Relaxed surfaces of Cd3Zr2 (I4/mmm)

Miller indices refer to the conventional cell with roughly a = 3.1 Å, c = 21.5 Å. A slab's termination, or an adsorbate's site, needn't be the most stable one. Unless it was free, the lattice is the bulk crystal's, which may come from another functional.

A (001) slab (Cd3Zr2), relaxed in RPBE with the first atom held:
5
Lattice="3.1451 0 0 0 3.1451 0 0 0 24.3231" pbc="T T F"
Zr 0 0 12.171
Cd 0 0 7.554
Cd 1.573 1.573 9.852
Zr 1.573 1.573 14.462
Cd 0 0 16.72

A (001) slab with H added as an adsorbate (Cd12HZr8), relaxed in RPBE with the first 12 atoms held:
21
Lattice="6.2903 0 0 0 6.2903 0 0 0 24.3231" pbc="T T F"
Cd 0 0 6.304
Cd 3.145 0 6.304
Cd 0 3.145 6.304
Cd 3.145 3.145 6.304
Cd 1.573 1.573 8.602
Cd 4.718 1.573 8.602
Cd 1.573 4.718 8.602
Cd 4.718 4.718 8.602
Zr 0 0 10.921
Zr 3.145 0 10.921
Zr 0 3.145 10.921
Zr 3.145 3.145 10.921
Zr 1.573 1.561 13.14
Zr 1.573 4.729 13.14
Zr 4.718 1.548 13.279
Zr 4.718 4.743 13.279
Cd 0.006 3.145 15.449
Cd 3.139 3.145 15.449
Cd 0.048 0 15.618
Cd 3.097 0 15.618
H 1.573 0 16.887

A (001) slab with H added as an adsorbate (Cd12HZr8), relaxed in RPBE with the first 12 atoms held:
21
Lattice="6.2903 0 0 0 6.2903 0 0 0 24.3231" pbc="T T F"
Cd 0 0 6.304
Cd 3.145 0 6.304
Cd 0 3.145 6.304
Cd 3.145 3.145 6.304
Cd 1.573 1.573 8.602
Cd 4.718 1.573 8.602
Cd 1.573 4.718 8.602
Cd 4.718 4.718 8.602
Zr 0 0 10.921
Zr 3.145 0 10.921
Zr 0 3.145 10.921
Zr 3.145 3.145 10.921
Zr 1.554 1.554 13.209
Zr 4.736 1.554 13.209
Zr 1.554 4.736 13.209
Zr 4.736 4.736 13.209
Cd 3.145 3.145 15.441
Cd 3.145 0 15.467
Cd 0 3.145 15.467
Cd 0 0 15.733
H 0 0 17.486

A (001) slab with OH added as an adsorbate (Cd12HOZr8), relaxed in RPBE with the first 12 atoms held:
22
Lattice="6.2903 0 0 0 6.2903 0 0 0 24.3231" pbc="T T F"
Cd 0 0 6.304
Cd 3.145 0 6.304
Cd 0 3.145 6.304
Cd 3.145 3.145 6.304
Cd 1.573 1.573 8.602
Cd 4.718 1.573 8.602
Cd 1.573 4.718 8.602
Cd 4.718 4.718 8.602
Zr 0 0 10.921
Zr 3.145 0 10.921
Zr 0 3.145 10.921
Zr 3.145 3.145 10.921
Zr 1.58 1.573 13.167
Zr 4.7 1.573 13.176
Zr 1.599 4.718 13.253
Zr 4.699 4.718 13.262
Cd 0.001 0.002 15.43
Cd 0.001 3.143 15.43
Cd 3.141 0.001 15.587
Cd 3.141 3.145 15.587
O 2.952 1.573 17.245
H 3.74 1.573 17.813

A (001) slab with OH added as an adsorbate (Cd12HOZr8), relaxed in RPBE with the first 12 atoms held:
22
Lattice="6.2903 0 0 0 6.2903 0 0 0 24.3231" pbc="T T F"
Cd 0 0 6.353
Cd 3.145 0 6.353
Cd 0 3.145 6.353
Cd 3.145 3.145 6.353
Zr 1.573 1.573 8.611
Zr 4.718 1.573 8.611
Zr 1.573 4.718 8.611
Zr 4.718 4.718 8.611
Zr 0 0 10.902
Zr 3.145 0 10.902
Zr 0 3.145 10.902
Zr 3.145 3.145 10.902
Cd 4.724 1.567 13.181
Cd 1.543 1.571 13.286
Cd 4.719 4.747 13.286
Cd 1.528 4.763 13.292
Cd 3.116 3.174 15.477
Cd 2.437 0.053 15.798
Cd 6.238 3.853 15.798
Cd 5.038 1.253 16.805
O 0.382 5.908 17.091
H 0.552 5.738 18.035
